Relaxed structures from a DFT study of Mn at the coincidence interface of Ru(0001) with Si-terminated 3C-SiC(111)

They can include metastable forms and reference structures, such as a clean host or a free molecule. Learned potentials proposed many of the starting structures, and made any amorphous part.

A periodic cell (C36MnRu83Si36, net moment 1.6 μB), relaxed in r2SCAN with the first 30 atoms held:
156
Lattice="8.1126 4.6838 0 -8.1126 4.6838 0 0 0 25.0647" pbc="T T T"
Si 0.049 0.054 21.236
Si -2.673 1.611 21.236
Si 2.736 1.611 21.236
Si -5.365 3.158 21.236
Si 0.044 3.159 21.236
Si 5.453 3.158 21.236
Si -2.655 4.737 21.236
Si 2.754 4.737 21.236
Si 0.032 6.295 21.236
C 0.943 1.608 21.711
C -1.761 6.291 21.711
C 3.647 6.291 21.711
C -1.761 3.169 21.886
C 3.648 3.169 21.886
C -4.466 4.73 21.921
C 0.943 4.73 21.921
C 6.351 4.73 21.921
C 0.943 7.853 21.886
Ru -1.768 1.61 23.75
Ru 0.943 1.608 23.803
Ru -5.817 3.943 23.75
Ru -0.408 3.943 23.75
Ru 5 3.943 23.75
Ru -3.108 3.953 23.75
Ru 2.301 3.953 23.75
Ru -4.472 6.295 23.75
Ru -1.761 6.291 23.803
Ru 0.937 6.294 23.75
Ru 3.647 6.291 23.803
Ru -0.404 8.637 23.75
Ru -3.105 2.396 0.766
Ru -0.419 2.393 0.77
Ru 2.304 2.395 0.767
Ru -7.166 4.721 0.767
Ru -4.465 4.731 0.778
Ru -1.759 4.72 0.768
Ru 0.944 4.731 0.775
Ru 3.65 4.72 0.77
Ru 6.352 4.731 0.775
Ru -3.123 7.076 0.767
Ru -0.4 7.08 0.769
Ru 2.286 7.077 0.767
Ru -1.761 1.607 2.894
Ru 0.945 1.608 2.917
Ru -5.817 3.95 2.898
Ru 5.001 3.95 2.895
Ru -3.112 3.952 2.897
Ru -0.407 3.95 2.897
Ru 2.295 3.953 2.895
Ru -4.465 6.292 2.898
Ru -1.762 6.291 2.917
Ru 0.943 6.291 2.896
Ru 3.648 6.293 2.917
Ru -0.409 8.636 2.894
Ru -3.11 2.387 5.034
Ru -0.411 2.392 5.041
Ru 2.296 2.392 5.035
Ru -7.173 4.728 5.035
Ru -1.76 4.728 5.036
Ru 3.646 4.728 5.041
Ru -3.114 7.077 5.034
Ru -0.406 7.074 5.04
Ru 2.292 7.073 5.035
Ru -4.465 4.731 5.065
Ru 0.943 4.731 5.056
Ru 6.351 4.731 5.053
Ru -1.752 1.614 7.183
Ru 0.946 1.609 7.191
Ru -3.116 3.946 7.17
Ru 2.297 3.942 7.188
Ru -5.818 3.958 7.17
Ru -0.414 3.955 7.189
Ru 4.994 3.956 7.184
Ru -4.457 6.293 7.17
Ru -1.763 6.29 7.191
Ru 0.951 6.299 7.188
Ru 3.646 6.296 7.191
Ru -0.408 8.626 7.184
Ru -3.121 2.38 9.304
Ru -0.399 2.393 9.306
Ru 2.296 2.368 9.309
Ru -7.173 4.743 9.305
Mn -4.464 4.733 9.288
Ru -1.78 4.742 9.31
Ru 0.945 4.733 9.291
Ru 3.64 4.738 9.305
Ru 6.353 4.733 9.289
Ru -3.101 7.072 9.305
Ru -0.412 7.064 9.305
Ru 2.314 7.085 9.31
Ru -1.801 1.601 11.355
Ru -5.768 3.939 11.354
Ru -0.384 3.93 11.357
Ru 5.029 3.922 11.355
Ru -3.125 3.997 11.354
Ru 2.303 3.982 11.357
Ru -4.5 6.26 11.354
Ru 0.912 6.284 11.357
Ru -0.397 8.674 11.355
Ru 0.945 1.613 11.504
Ru -1.759 6.29 11.503
Ru 3.644 6.293 11.503
Si -2.605 1.6 13.664
Si -5.394 3.215 13.663
Si 0.017 3.22 13.663
Si 5.424 3.221 13.664
Si -8.106 4.681 13.664
Si -2.692 4.683 13.663
Si 2.71 4.682 13.663
Si -5.313 6.288 13.663
Si 0.098 6.283 13.663
C 0.941 1.606 14.207
C -1.762 6.291 14.207
C 3.647 6.289 14.207
C -1.762 3.168 14.358
C 3.645 3.168 14.358
C -4.466 4.729 14.369
C 0.942 4.729 14.374
C 6.35 4.729 14.375
C 0.942 7.85 14.358
Si 0.942 1.606 16.168
Si -1.762 3.168 16.223
Si 3.646 3.168 16.223
Si -4.466 4.729 16.229
Si 0.942 4.729 16.231
Si 6.351 4.729 16.231
Si -1.762 6.291 16.168
Si 3.647 6.29 16.168
Si 0.943 7.851 16.223
C -0.847 1.608 16.826
C -3.57 3.155 16.825
C 1.838 3.155 16.826
C -6.277 4.741 16.825
C -0.869 4.741 16.826
C 4.539 4.74 16.826
C -3.551 6.292 16.825
C 1.858 6.292 16.826
C -0.866 7.839 16.826
Si -0.85 1.608 18.718
Si -3.569 3.159 18.717
Si 1.84 3.159 18.718
Si -6.274 4.738 18.718
Si -0.866 4.738 18.718
Si 4.542 4.738 18.718
Si -3.554 6.292 18.717
Si 1.854 6.292 18.718
Si -0.864 7.843 18.718
C 0.03 0.031 19.334
C -2.644 1.605 19.334
C 2.764 1.605 19.334
C -5.374 3.186 19.334
C 0.034 3.186 19.335
C 5.442 3.186 19.334
C -2.675 4.715 19.334
C 2.734 4.714 19.335
C 0.06 6.289 19.335

A periodic cell (C36MnRu83Si36, net moment 3.3 μB), relaxed in r2SCAN with the first 30 atoms held:
156
Lattice="8.1126 4.6838 0 -8.1126 4.6838 0 0 0 25.0647" pbc="T T T"
Si 0.049 0.054 21.236
Si -2.673 1.611 21.236
Si 2.736 1.611 21.236
Si -5.365 3.158 21.236
Si 0.044 3.159 21.236
Si 5.453 3.158 21.236
Si -2.655 4.737 21.236
Si 2.754 4.737 21.236
Si 0.032 6.295 21.236
C 0.943 1.608 21.711
C -1.761 6.291 21.711
C 3.647 6.291 21.711
C -1.761 3.169 21.886
C 3.648 3.169 21.886
C -4.466 4.73 21.921
C 0.943 4.73 21.921
C 6.351 4.73 21.921
C 0.943 7.853 21.886
Ru -1.768 1.61 23.75
Ru 0.943 1.608 23.803
Ru -5.817 3.943 23.75
Ru -0.408 3.943 23.75
Ru 5 3.943 23.75
Ru -3.108 3.953 23.75
Ru 2.301 3.953 23.75
Ru -4.472 6.295 23.75
Ru -1.761 6.291 23.803
Ru 0.937 6.294 23.75
Ru 3.647 6.291 23.803
Ru -0.404 8.637 23.75
Ru -3.105 2.396 0.766
Ru -0.418 2.392 0.764
Ru 2.303 2.396 0.764
Ru -7.167 4.721 0.765
Ru -4.465 4.732 0.773
Ru -1.758 4.72 0.767
Ru 0.944 4.731 0.773
Ru 3.65 4.72 0.767
Ru 6.352 4.732 0.773
Ru -3.123 7.076 0.767
Ru -0.4 7.08 0.766
Ru 2.285 7.076 0.766
Ru -1.761 1.607 2.889
Ru 0.944 1.608 2.92
Ru -0.407 3.949 2.892
Ru 5.001 3.95 2.892
Ru -5.816 3.951 2.889
Ru -3.113 3.953 2.89
Ru 2.295 3.952 2.888
Ru -4.467 6.291 2.891
Ru -1.761 6.292 2.906
Ru 0.942 6.291 2.891
Ru 3.648 6.292 2.906
Ru -0.409 8.637 2.89
Ru -3.114 2.391 5.03
Ru -0.414 2.393 5.03
Ru 2.3 2.392 5.03
Ru -7.171 4.725 5.031
Ru -1.764 4.73 5.032
Ru 3.648 4.73 5.031
Ru -3.113 7.076 5.031
Ru -0.408 7.072 5.031
Ru 2.294 7.073 5.03
Ru -4.465 4.732 5.055
Ru 0.942 4.731 5.056
Ru 6.351 4.731 5.055
Ru -1.759 1.611 7.167
Ru 0.943 1.61 7.172
Ru -3.115 3.945 7.185
Ru 2.296 3.95 7.167
Ru -5.816 3.953 7.168
Ru -0.414 3.959 7.173
Ru 4.997 3.958 7.186
Ru -4.455 6.298 7.173
Ru -1.761 6.294 7.186
Ru 0.95 6.295 7.185
Ru 3.647 6.293 7.185
Ru -0.411 8.625 7.173
Ru -3.121 2.388 9.292
Ru -0.39 2.388 9.258
Ru 2.283 2.376 9.258
Ru -4.474 4.744 9.296
Ru -1.773 4.741 9.299
Ru 0.94 4.72 9.296
Ru 3.649 4.74 9.293
Ru 6.367 4.737 9.296
Ru -7.175 4.75 9.258
Ru -3.099 7.082 9.299
Ru -0.411 7.059 9.297
Ru 2.301 7.07 9.293
Ru -1.809 1.618 11.35
Ru 2.325 3.99 11.35
Ru -5.798 3.908 11.35
Ru -0.383 3.901 11.366
Ru 5.027 3.923 11.357
Ru -3.1 3.989 11.358
Ru -4.52 6.298 11.366
Ru 0.904 6.286 11.358
Ru -0.379 8.681 11.366
Ru -1.762 6.294 11.488
Ru 3.646 6.293 11.477
Mn 0.942 1.609 11.592
Si -2.604 1.601 13.669
Si -5.395 3.219 13.669
Si 0.011 3.223 13.679
Si 5.424 3.219 13.672
Si -2.697 4.68 13.672
Si 2.712 4.677 13.669
Si -5.305 6.286 13.679
Si 0.098 6.283 13.671
Si 0.006 9.358 13.679
C 0.942 1.605 14.229
C -1.762 6.289 14.212
C 3.646 6.289 14.211
C -1.766 3.168 14.371
C 3.649 3.168 14.371
C -4.466 4.726 14.381
C 0.943 4.729 14.381
C 6.349 4.728 14.381
C 0.942 7.846 14.371
Si 0.942 1.606 16.173
Si -1.764 3.167 16.233
Si 3.647 3.168 16.233
Si -4.467 4.726 16.237
Si 0.944 4.728 16.237
Si 6.349 4.729 16.237
Si -1.762 6.29 16.174
Si 3.646 6.289 16.172
Si 0.943 7.849 16.233
C -0.848 1.607 16.834
C -3.572 3.153 16.833
C 1.838 3.155 16.834
C -6.277 4.739 16.834
C -0.869 4.74 16.831
C 4.539 4.741 16.833
C -3.551 6.29 16.831
C 1.859 6.29 16.833
C -0.867 7.838 16.831
Si -0.851 1.608 18.721
Si -3.569 3.158 18.722
Si 1.84 3.159 18.721
Si -6.274 4.737 18.721
Si -0.866 4.738 18.721
Si 4.542 4.738 18.722
Si -3.554 6.291 18.721
Si 1.855 6.291 18.722
Si -0.865 7.843 18.721
C 0.029 0.03 19.338
C -2.644 1.604 19.339
C 2.764 1.604 19.338
C -5.375 3.185 19.339
C 0.034 3.186 19.338
C 5.442 3.186 19.337
C -2.675 4.714 19.337
C 2.734 4.714 19.339
C 0.06 6.288 19.337

A periodic cell (C36MnRu83Si36, net moment 1.2 μB), relaxed in r2SCAN with the first 30 atoms held:
156
Lattice="8.1126 4.6838 0 -8.1126 4.6838 0 0 0 25.0647" pbc="T T T"
Si 0.049 0.054 21.236
Si -2.673 1.611 21.236
Si 2.736 1.611 21.236
Si -5.365 3.158 21.236
Si 0.044 3.159 21.236
Si 5.453 3.158 21.236
Si -2.655 4.737 21.236
Si 2.754 4.737 21.236
Si 0.032 6.295 21.236
C 0.943 1.608 21.711
C -1.761 6.291 21.711
C 3.647 6.291 21.711
C -1.761 3.169 21.886
C 3.648 3.169 21.886
C -4.466 4.73 21.921
C 0.943 4.73 21.921
C 6.351 4.73 21.921
C 0.943 7.853 21.886
Ru -1.768 1.61 23.75
Ru 0.943 1.608 23.803
Ru -5.817 3.943 23.75
Ru -0.408 3.943 23.75
Ru 5 3.943 23.75
Ru -3.108 3.953 23.75
Ru 2.301 3.953 23.75
Ru -4.472 6.295 23.75
Ru -1.761 6.291 23.803
Ru 0.937 6.294 23.75
Ru 3.647 6.291 23.803
Ru -0.404 8.637 23.75
Ru -3.103 2.397 0.767
Ru -0.419 2.393 0.772
Ru 2.305 2.397 0.766
Ru -7.166 4.72 0.768
Ru -4.463 4.732 0.774
Ru -1.758 4.72 0.768
Ru 0.945 4.731 0.772
Ru 3.65 4.72 0.769
Ru 6.354 4.732 0.772
Ru -3.122 7.077 0.769
Ru -0.399 7.082 0.768
Ru 2.286 7.077 0.769
Ru -1.761 1.608 2.897
Ru 0.946 1.609 2.911
Ru -5.814 3.95 2.896
Ru -3.111 3.953 2.899
Ru -0.406 3.952 2.898
Ru 2.296 3.953 2.899
Ru 5.002 3.95 2.895
Ru -4.464 6.293 2.894
Ru -1.759 6.294 2.909
Ru 0.944 6.293 2.894
Ru 3.649 6.294 2.909
Ru -0.407 8.639 2.9
Ru -3.11 2.393 5.035
Ru 2.304 2.393 5.035
Ru -7.167 4.726 5.036
Ru -1.763 4.732 5.035
Ru 0.947 4.735 5.05
Ru 3.649 4.73 5.039
Ru 6.354 4.731 5.049
Ru -3.113 7.077 5.036
Ru -0.403 7.076 5.038
Ru 2.296 7.077 5.036
Ru -0.407 2.394 5.05
Ru -4.463 4.733 5.057
Ru -1.748 1.618 7.169
Ru 0.941 1.616 7.171
Ru -3.106 3.942 7.186
Ru 2.3 3.945 7.186
Ru -5.819 3.958 7.186
Ru -0.409 3.952 7.171
Ru 4.999 3.96 7.186
Ru -4.453 6.301 7.184
Ru -1.756 6.297 7.187
Ru 0.954 6.301 7.185
Ru 3.653 6.296 7.19
Ru -0.404 8.632 7.189
Ru -3.104 2.386 9.311
Mn -0.386 2.399 9.31
Ru 2.289 2.385 9.3
Ru -7.179 4.748 9.307
Ru -4.46 4.736 9.289
Ru -1.767 4.738 9.303
Ru 0.95 4.728 9.289
Ru 3.648 4.743 9.303
Ru 6.363 4.74 9.298
Ru -3.098 7.08 9.301
Ru -0.408 7.061 9.303
Ru 2.311 7.078 9.302
Ru -0.381 3.902 11.348
Ru -1.764 1.615 11.374
Ru -5.791 3.924 11.354
Ru 5.032 3.922 11.357
Ru -3.099 3.991 11.356
Ru 2.317 3.988 11.352
Ru -4.496 6.292 11.355
Ru 0.917 6.283 11.357
Ru -0.388 8.663 11.357
Ru 0.946 1.605 11.509
Ru -1.756 6.288 11.496
Ru 3.654 6.293 11.498
Si -2.617 1.597 13.667
Si -5.396 3.218 13.663
Si 0.014 3.215 13.666
Si 5.42 3.216 13.664
Si -8.107 4.679 13.665
Si -2.7 4.679 13.664
Si 2.706 4.677 13.663
Si -5.313 6.283 13.663
Si 0.097 6.283 13.664
C 0.94 1.604 14.212
C -1.764 6.287 14.206
C 3.64 6.287 14.207
C -1.766 3.163 14.358
C 3.643 3.165 14.361
C -4.47 4.726 14.373
C 0.937 4.726 14.373
C 6.346 4.728 14.37
C 0.939 7.849 14.362
Si 0.941 1.605 16.17
Si -1.765 3.165 16.224
Si 3.644 3.166 16.225
Si -4.469 4.727 16.23
Si 0.94 4.727 16.23
Si 6.348 4.728 16.23
Si -1.764 6.289 16.168
Si 3.644 6.288 16.169
Si 0.94 7.85 16.226
C -0.849 1.606 16.826
C -3.573 3.153 16.826
C 1.836 3.154 16.827
C -6.279 4.739 16.828
C -0.871 4.739 16.825
C 4.537 4.739 16.826
C -3.552 6.29 16.826
C 1.855 6.29 16.826
C -0.869 7.838 16.825
Si -0.851 1.607 18.718
Si -3.57 3.158 18.718
Si 1.839 3.159 18.719
Si -6.275 4.737 18.719
Si -0.868 4.737 18.718
Si 4.541 4.737 18.718
Si -3.555 6.291 18.718
Si 1.853 6.291 18.718
Si -0.866 7.843 18.718
C 0.029 0.03 19.335
C -2.645 1.604 19.335
C 2.764 1.604 19.335
C -5.375 3.185 19.335
C 0.033 3.185 19.335
C 5.441 3.185 19.334
C -2.676 4.714 19.335
C 2.733 4.714 19.335
C 0.059 6.288 19.334

A periodic cell (C36MnRu83Si36, net moment 2.8 μB), relaxed in r2SCAN with the first 30 atoms held:
156
Lattice="8.1126 4.6838 0 -8.1126 4.6838 0 0 0 25.0647" pbc="T T T"
Si 0.049 0.054 21.236
Si -2.673 1.611 21.236
Si 2.736 1.611 21.236
Si -5.365 3.158 21.236
Si 0.044 3.159 21.236
Si 5.453 3.158 21.236
Si -2.655 4.737 21.236
Si 2.754 4.737 21.236
Si 0.032 6.295 21.236
C 0.943 1.608 21.711
C -1.761 6.291 21.711
C 3.647 6.291 21.711
C -1.761 3.169 21.886
C 3.648 3.169 21.886
C -4.466 4.73 21.921
C 0.943 4.73 21.921
C 6.351 4.73 21.921
C 0.943 7.853 21.886
Ru -1.768 1.61 23.75
Ru 0.943 1.608 23.803
Ru -5.817 3.943 23.75
Ru -0.408 3.943 23.75
Ru 5 3.943 23.75
Ru -3.108 3.953 23.75
Ru 2.301 3.953 23.75
Ru -4.472 6.295 23.75
Ru -1.761 6.291 23.803
Ru 0.937 6.294 23.75
Ru 3.647 6.291 23.803
Ru -0.404 8.637 23.75
Ru -3.107 2.4 0.769
Ru -0.422 2.397 0.765
Ru 2.3 2.401 0.768
Ru -7.17 4.723 0.768
Ru -4.468 4.736 0.774
Ru -1.761 4.723 0.767
Ru 0.938 4.734 0.771
Ru 3.647 4.724 0.769
Ru 6.349 4.735 0.773
Ru -3.127 7.081 0.769
Ru -0.403 7.084 0.769
Ru 2.282 7.081 0.769
Ru -1.768 1.618 2.892
Ru 0.938 1.618 2.911
Ru -5.823 3.96 2.895
Ru -3.119 3.961 2.894
Ru -0.414 3.959 2.909
Ru 2.288 3.961 2.892
Ru 4.995 3.959 2.897
Ru -4.473 6.301 2.895
Ru -1.766 6.301 2.909
Ru 0.936 6.3 2.895
Ru 3.642 6.303 2.91
Ru -0.415 8.645 2.895
Ru -3.121 2.405 5.046
Ru -0.422 2.405 5.035
Ru 2.287 2.404 5.044
Ru -7.18 4.742 5.035
Ru -1.774 4.742 5.037
Ru 3.638 4.742 5.036
Ru -3.126 7.091 5.036
Ru -0.417 7.09 5.046
Ru 2.283 7.093 5.036
Ru -4.478 4.747 5.056
Ru 0.932 4.747 5.054
Ru 6.34 4.745 5.055
Ru -1.769 1.638 7.175
Ru 0.932 1.633 7.182
Ru -5.839 3.978 7.188
Ru -3.128 3.966 7.181
Ru -0.429 3.972 7.192
Ru 2.286 3.96 7.172
Ru 4.98 3.973 7.188
Ru -4.476 6.325 7.191
Ru -1.773 6.317 7.179
Ru 0.936 6.325 7.176
Ru 3.635 6.315 7.192
Ru -0.42 8.647 7.191
Ru -3.127 2.41 9.308
Ru -0.406 2.414 9.293
Ru 2.247 2.409 9.322
Ru -7.196 4.781 9.3
Ru -4.487 4.765 9.284
Ru -1.779 4.764 9.297
Ru 0.928 4.76 9.268
Ru 3.621 4.766 9.296
Ru 6.338 4.759 9.278
Ru -3.113 7.1 9.309
Ru -0.432 7.08 9.318
Ru 2.293 7.105 9.304
Ru -1.819 1.607 11.35
Ru -4.519 6.315 11.349
Ru -5.818 3.959 11.36
Ru -3.136 4.013 11.351
Mn -0.441 3.989 11.373
Ru 2.306 4.025 11.351
Ru 5.002 3.959 11.351
Ru 0.901 6.319 11.356
Ru -0.415 8.703 11.354
Ru -1.79 6.344 11.511
Ru 3.632 6.332 11.494
Ru 0.909 1.69 11.671
Si -2.599 1.577 13.653
Si 0.068 3.135 13.719
Si -5.382 3.205 13.657
Si 5.43 3.21 13.657
Si -2.683 4.67 13.653
Si 2.729 4.666 13.653
Si -5.278 6.261 13.668
Si 0.108 6.269 13.656
Si 0.016 9.326 13.667
C 0.976 1.55 14.229
C -1.752 6.277 14.203
C 3.657 6.274 14.209
C -1.734 3.148 14.336
C 3.657 3.154 14.362
C -4.446 4.705 14.377
C 0.948 4.695 14.354
C 6.36 4.713 14.374
C 0.956 7.824 14.366
Si 0.959 1.58 16.186
Si -1.747 3.155 16.216
Si 3.657 3.155 16.224
Si -4.452 4.713 16.232
Si 0.948 4.711 16.225
Si 6.358 4.715 16.23
Si -1.754 6.28 16.164
Si 3.656 6.277 16.164
Si 0.952 7.833 16.227
C -0.835 1.595 16.823
C -3.556 3.14 16.821
C 1.846 3.139 16.824
C -6.263 4.72 16.832
C -0.861 4.729 16.82
C 4.548 4.729 16.826
C -3.542 6.28 16.826
C 1.866 6.273 16.822
C -0.858 7.826 16.826
Si -0.844 1.6 18.718
Si -3.56 3.15 18.716
Si 1.845 3.151 18.719
Si -6.267 4.727 18.722
Si -0.861 4.731 18.716
Si 4.548 4.73 18.718
Si -3.548 6.284 18.718
Si 1.859 6.281 18.716
Si -0.86 7.835 18.718
C 0.035 0.024 19.334
C -2.638 1.597 19.334
C -5.368 3.176 19.332
C 0.039 3.18 19.332
C 5.447 3.179 19.334
C -2.669 4.708 19.333
C 2.739 4.707 19.334
C -5.343 6.281 19.334
C 0.065 6.281 19.333

A slab (C36MnRu83Si36, net moment 11.9 μB), relaxed in r2SCAN with the first 30 atoms held:
156
Lattice="8.1126 4.6838 0 -8.1126 4.6838 0 0 0 35.72" pbc="T T F"
Si 0.049 0.054 14.022
Si -2.673 1.611 14.022
Si 2.736 1.611 14.022
Si -5.365 3.158 14.022
Si 0.044 3.159 14.022
Si 5.453 3.158 14.022
Si -2.655 4.737 14.022
Si 2.754 4.737 14.022
Si 0.032 6.295 14.022
C 0.943 1.608 14.496
C -1.761 6.291 14.496
C 3.647 6.291 14.496
C -1.761 3.169 14.671
C 3.648 3.169 14.671
C -4.466 4.73 14.707
C 0.943 4.73 14.707
C 6.351 4.73 14.707
C 0.943 7.853 14.671
Ru -1.768 1.61 16.535
Ru -5.817 3.943 16.535
Ru -0.408 3.943 16.535
Ru 5 3.943 16.535
Ru -3.108 3.953 16.535
Ru 2.301 3.953 16.535
Ru -4.472 6.295 16.535
Ru 0.937 6.294 16.535
Ru -0.404 8.637 16.535
Ru 0.943 1.608 16.589
Ru -1.761 6.291 16.589
Ru 3.647 6.291 16.589
Si 0.041 0.045 6.496
Si -2.661 1.607 6.496
Si 2.747 1.607 6.496
Si -5.367 3.17 6.496
Si 0.041 3.17 6.496
Si 5.45 3.17 6.496
Si -2.663 4.729 6.496
Si 2.745 4.729 6.496
Si 0.043 6.291 6.496
C 0.943 1.608 7.087
C -1.761 3.169 7.092
C 3.647 3.169 7.092
C -4.465 4.73 7.093
C 0.943 4.73 7.093
C 6.352 4.73 7.093
C -1.761 6.291 7.087
C 3.647 6.291 7.087
C 0.943 7.853 7.092
Si 0.943 1.608 8.992
Si -1.761 3.169 8.998
Si 3.647 3.169 8.998
Si -4.465 4.73 8.999
Si 0.943 4.73 8.999
Si 6.352 4.73 8.999
Si -1.761 6.292 8.992
Si 3.647 6.291 8.992
Si 0.943 7.853 8.998
C -0.856 1.608 9.605
C -3.565 3.165 9.605
C 1.843 3.165 9.605
C -6.27 4.733 9.606
C -0.862 4.733 9.606
C 4.546 4.733 9.606
C -3.56 6.292 9.606
C 1.849 6.292 9.606
C -0.861 7.849 9.606
Si -0.856 1.608 11.505
Si -3.565 3.166 11.505
Si 1.843 3.166 11.505
Si -6.27 4.733 11.506
Si -0.862 4.733 11.506
Si 4.547 4.733 11.506
Si -3.56 6.292 11.506
Si 1.848 6.292 11.506
Si -0.861 7.849 11.506
C 0.032 0.034 12.114
C -2.647 1.605 12.114
C 2.761 1.605 12.114
C -5.373 3.183 12.114
C 0.036 3.183 12.114
C 5.444 3.183 12.114
C -2.672 4.718 12.114
C 2.736 4.718 12.114
C 0.057 6.289 12.114
Ru -3.104 2.396 18.618
Ru -0.418 2.392 18.614
Ru 2.304 2.395 18.614
Ru -7.167 4.72 18.615
Ru -4.465 4.732 18.621
Ru -1.758 4.719 18.619
Ru 0.944 4.731 18.621
Ru 3.65 4.719 18.619
Ru 6.352 4.731 18.621
Ru -3.123 7.077 18.618
Ru -0.4 7.08 18.618
Ru 2.285 7.077 18.618
Ru -1.758 1.607 20.742
Ru -0.408 3.949 20.743
Ru 2.294 3.949 20.742
Ru -5.818 3.951 20.743
Ru -3.113 3.95 20.746
Ru 5 3.95 20.747
Ru -4.466 6.291 20.743
Ru 0.945 6.291 20.746
Ru -0.409 8.636 20.742
Ru 0.944 1.608 20.773
Ru -1.761 6.292 20.757
Ru 3.647 6.292 20.757
Ru -3.112 2.389 22.887
Ru -0.411 2.39 22.89
Ru 2.297 2.39 22.889
Ru -7.17 4.728 22.89
Ru -4.466 4.73 22.907
Ru -1.761 4.728 22.887
Ru 0.943 4.73 22.907
Ru 3.647 4.729 22.887
Ru 6.352 4.731 22.906
Ru -3.115 7.074 22.887
Ru -0.407 7.073 22.887
Ru 2.293 7.074 22.887
Ru -1.761 1.609 25.022
Ru 0.944 1.608 25.037
Ru -5.818 3.95 25.022
Ru -0.409 3.949 25.022
Ru 2.297 3.949 25.022
Ru -3.113 3.95 25.033
Ru 5.002 3.951 25.033
Ru -4.465 6.293 25.022
Ru -1.76 6.292 25.022
Ru 0.943 6.291 25.033
Ru 3.648 6.292 25.022
Ru -0.408 8.634 25.022
Ru -0.394 2.383 27.146
Ru 2.285 2.382 27.146
Ru -7.167 4.746 27.146
Ru -3.116 2.391 27.159
Ru -4.472 4.737 27.168
Ru -1.762 4.735 27.159
Ru 0.946 4.721 27.168
Ru 3.654 4.736 27.159
Ru 6.364 4.738 27.168
Ru -3.105 7.075 27.159
Ru -0.408 7.069 27.159
Ru 2.299 7.07 27.159
Ru -1.795 1.616 29.208
Ru -5.804 3.92 29.208
Ru -3.115 3.953 29.207
Ru -0.428 3.977 29.208
Ru 2.32 3.978 29.208
Ru 5.007 3.954 29.207
Ru -4.427 6.299 29.208
Ru -1.759 6.293 29.21
Ru 0.946 6.288 29.207
Ru 3.649 6.293 29.21
Ru -0.419 8.599 29.208
Mn 0.945 1.609 29.43
